Relaxed crystal structures

TaTe2 (P63/mmc), relaxed in optB86b-vdW:
{"group": "P6_3/mmc", "cell": {"a": 3.675, "c": 13.543}, "sites": [["Ta", "2b", 0, 0, 0.25], ["Te", "4f", "1/3", "2/3", 0.115]]}

TaSe2 (R3m), relaxed in optB86b-vdW:
{"group": "R3m", "cell": {"a": 3.444, "c": 19.275}, "sites": [["Ta", "3a", 0, 0, 0], ["Se", "3a", 0, 0, 0.2462], ["Se", "3a", 0, 0, 0.4207]]}

Ta3AsSe5 (Cm), relaxed in optB86b-vdW:
{"group": "Cm", "cell": {"a": 5.973, "b": 10.349, "c": 6.616, "beta": 107.02}, "sites": [["Ta", "2a", 0, 0, 0], ["Ta", "4b", -0.0025, 0.3314, 0.0025], ["As", "2a", 0.4171, 0, 0.2599], ["Se", "4b", 0.4178, 0.3346, 0.2663], ["Se", "2a", 0.2476, 0, 0.7328], ["Se", "4b", 0.2425, 0.3345, 0.732]]}

Ta3TeSe5 (Cm), relaxed in optB86b-vdW:
{"group": "Cm", "cell": {"a": 6.031, "b": 10.425, "c": 6.84, "beta": 106.67}, "sites": [["Ta", "2a", 0, 0, 0], ["Ta", "4b", 0.0162, 0.3338, 0.0003], ["Te", "2a", 0.4385, 0, 0.2939], ["Se", "4b", 0.4286, 0.3328, 0.2573], ["Se", "2a", 0.2612, 0, 0.7547], ["Se", "4b", 0.2619, 0.3318, 0.7446]]}

TaTeSe (P63mc), relaxed in optB86b-vdW:
{"group": "P6_3mc", "cell": {"a": 3.56, "c": 13.215}, "sites": [["Ta", "2a", 0, 0, 0.25], ["Se", "2b", "1/3", "2/3", 0.1292], ["Te", "2b", "1/3", "2/3", 0.3945]]}

Ta2TeSe3 (R3m), relaxed in optB86b-vdW:
{"group": "R3m", "cell": {"a": 3.499, "c": 39.23}, "sites": [["Ta", "3a", 0, 0, 0], ["Ta", "3a", 0, 0, 0.5064], ["Te", "3a", 0, 0, 0.7161], ["Se", "3a", 0, 0, 0.6254], ["Se", "3a", 0, 0, 0.1308], ["Se", "3a", 0, 0, 0.2155]]}

Ta2TeSe3 (P3m1), relaxed in optB86b-vdW:
{"group": "P3m1", "cell": {"a": 3.5, "c": 12.99}, "sites": [["Ta", "1a", 0, 0, 0], ["Ta", "1a", 0, 0, 0.523], ["Te", "1b", "1/3", "2/3", 0.149], ["Se", "1b", "1/3", "2/3", 0.8753], ["Se", "1c", "2/3", "1/3", 0.3954], ["Se", "1c", "2/3", "1/3", 0.6511]]}

Ta3Te2Se4 (P3m1), relaxed in optB86b-vdW:
{"group": "P3m1", "cell": {"a": 3.521, "c": 19.725}, "sites": [["Ta", "1a", 0, 0, 0], ["Te", "1c", "2/3", "1/3", 0.0977], ["Se", "1c", "2/3", "1/3", 0.9184], ["Ta", "1b", "1/3", "2/3", 0.3393], ["Se", "1a", 0, 0, 0.2577], ["Te", "1a", 0, 0, 0.437], ["Ta", "1c", "2/3", "1/3", 0.6825], ["Se", "1b", "1/3", "2/3", 0.5991], ["Se", "1b", "1/3", "2/3", 0.7666]]}

Ta2TeSe3 (P63mc), relaxed in optB86b-vdW:
{"group": "P6_3mc", "cell": {"a": 3.499, "c": 25.968}, "sites": [["Ta", "2b", "1/3", "2/3", 0], ["Ta", "2b", "1/3", "2/3", 0.7616], ["Te", "2a", 0, 0, 0.0746], ["Se", "2a", 0, 0, 0.9377], ["Se", "2b", "1/3", "2/3", 0.1976], ["Se", "2b", "1/3", "2/3", 0.3256]]}

Ta2TeSe3 (P63mc), relaxed in vdW-DF-cx:
{"group": "P6_3mc", "cell": {"a": 3.477, "c": 25.658}, "sites": [["Ta", "2b", "1/3", "2/3", 0], ["Ta", "2b", "1/3", "2/3", 0.7616], ["Te", "2a", 0, 0, 0.0756], ["Se", "2a", 0, 0, 0.9369], ["Se", "2b", "1/3", "2/3", 0.1969], ["Se", "2b", "1/3", "2/3", 0.3264]]}

Ta3Te2Se4 (C2/m), relaxed in vdW-DF-cx:
{"group": "C2/m", "cell": {"a": 13.94, "b": 3.473, "c": 8.884, "beta": 108.68}, "sites": [["Ta", "2a", 0, 0, 0], ["Ta", "4i", 0.3655, 0, 0.7176], ["Te", "4i", 0.3041, 0, 0.3725], ["Se", "4i", 0.0067, 0, 0.3044], ["Se", "4i", 0.3562, 0, 0.9926]]}
